Relaxed surfaces of Pt3Si4Ga2 (P-3m1)

Miller indices refer to the conventional cell with roughly a = 4.1 Å, c = 10.1 Å. A slab's termination, or an adsorbate's site, needn't be the most stable one. Unless it was free, the lattice is the bulk crystal's, which may come from another functional.

A (0001) slab (4 Ga, 6 Pt and 8 Si atoms), relaxed in r2SCAN:
18
Lattice="4.0848 0 0 -2.0424 3.5376 0 0 0 32.9888" pbc="T T F"
Ga 0 2.358 7.174
Pt 2.042 1.179 8.153
Si 0 0 8.873
Si 2.042 1.179 10.547
Pt 0 0 11.416
Si 0 2.358 12.236
Si 0 0 13.927
Pt 0 2.358 14.653
Ga 2.042 1.179 15.703
Ga 0 2.358 17.286
Pt 2.042 1.179 18.335
Si 0 0 19.062
Si 2.042 1.179 20.753
Pt 0 0 21.573
Si 0 2.358 22.442
Si 0 0 24.116
Pt 0 2.358 24.836
Ga 2.042 1.179 25.815

A (01-11) slab (8 Ga, 12 Pt and 16 Si atoms), relaxed in r2SCAN:
36
Lattice="4.0848 0 0 -2.0424 10.7631 0 0 0 25.9314" pbc="T T F"
Si 0.005 2.373 7.215
Ga 2.046 5.964 7.186
Si 0.006 9.62 7.232
Pt 0.005 0.026 7.993
Pt 2.046 3.443 7.956
Pt 0.002 7.336 7.956
Ga 0.003 4.835 8.72
Si 2.047 1.171 8.778
Si 2.045 8.414 8.783
Si 0.001 0.03 10.439
Si 2.044 3.566 10.398
Ga 0.002 7.091 10.487
Pt 2.043 1.187 11.269
Pt 0.001 4.605 11.336
Pt 2.043 8.518 11.257
Ga 2.043 6.01 12.091
Si 0 9.572 12.138
Si 0 2.327 12.156
Si 2.042 1.162 13.775
Si 0 4.679 13.794
Ga 2.042 8.242 13.84
Pt -0.001 9.647 14.596
Pt 0 2.301 14.662
Pt 2.042 5.733 14.675
Ga -0.002 7.16 15.444
Si 2.041 3.458 15.492
Si 2.041 10.685 15.533
Si 2.04 5.837 17.148
Si -0.004 2.318 17.153
Ga -0.003 9.416 17.211
Pt 2.037 3.462 17.938
Pt -0.004 0.045 17.975
Pt -0.002 6.915 17.975
Si 2.038 1.115 18.717
Si -0.006 4.631 18.7
Ga 2.038 8.287 18.745

A (01-12) slab (8 Ga, 12 Pt and 16 Si atoms), relaxed in r2SCAN:
36
Lattice="4.0848 0 0 0 12.385 0 0 0 25.8165" pbc="T T F"
Si 0 2.22 7.409
Pt 2.042 3.437 7.876
Ga 0 5.046 8.004
Si 2.042 11.107 8.167
Pt 0 0.059 8.592
Ga 0 7.497 8.905
Si 2.042 1.353 9.059
Pt 2.042 9.041 9.383
Si 0 10.295 9.902
Si 2.042 4.177 10.142
Pt 0 5.371 10.722
Ga 2.042 6.928 10.887
Si 0 0.662 10.971
Pt 2.042 1.983 11.456
Ga 2.042 9.485 11.931
Si 0 3.33 11.968
Pt 0 11.017 12.268
Si 2.042 12.239 12.826
Si 0 6.208 12.991
Pt 2.042 7.431 13.549
Si 2.042 2.732 13.849
Ga 0 8.963 13.886
Pt 0 4.08 14.36
Si 2.042 5.401 14.846
Ga 0 11.519 14.929
Pt 2.042 0.691 15.095
Si 0 1.886 15.675
Si 2.042 8.152 15.914
Pt 0 9.407 16.434
Si 0 4.709 16.758
Ga 2.042 10.951 16.912
Pt 2.042 6.004 17.225
Si 0 7.341 17.649
Ga 2.042 1.016 17.813
Pt 0 2.626 17.94
Si 2.042 3.842 18.407

A (01-13) slab (10 Ga, 15 Pt and 20 Si atoms), relaxed in r2SCAN:
45
Lattice="4.0848 0 0 -2.0424 14.6956 0 0 0 27.6563" pbc="T T F"
Si -0.005 1.744 7.358
Pt 2.038 3.014 7.592
Ga -0.005 4.566 7.702
Si -0.004 13.297 8.848
Pt 2.037 14.654 9.027
Si 2.037 1.318 9.241
Si 2.038 4.4 9.604
Pt -0.005 5.773 9.915
Ga 2.038 7.298 9.857
Ga 2.038 9.964 10.226
Pt -0.004 11.512 10.424
Si 2.039 12.848 10.752
Si -0.002 1.138 11.199
Pt 2.04 2.564 11.389
Si -0.003 4.014 11.585
Si -0.003 6.925 12.056
Ga -0.002 9.775 12.332
Pt 2.04 8.219 12.38
Ga -0.001 12.531 12.809
Pt 2.042 14.108 12.879
Si 2.041 0.741 13.188
Si 2.042 3.713 13.605
Pt 0 5.109 13.828
Si 2.043 6.506 14.051
Si 2.043 9.477 14.469
Pt 0 10.806 14.777
Ga 2.043 12.384 14.848
Ga 0.002 0.444 15.324
Pt 2.045 2 15.276
Si 0.003 3.294 15.6
Si 0.003 6.205 16.072
Pt 2.045 7.655 16.267
Si 0.002 9.081 16.457
Si 0.003 12.067 16.904
Pt 2.046 13.403 17.232
Ga 2.047 0.255 17.43
Pt 0.005 4.446 17.742
Ga 2.047 2.921 17.8
Si 2.047 5.819 18.052
Si 2.048 8.901 18.415
Pt 0.005 10.26 18.629
Si 2.047 11.617 18.809
Ga 0.005 5.653 19.954
Pt 2.047 7.205 20.065
Si 0.005 8.474 20.298
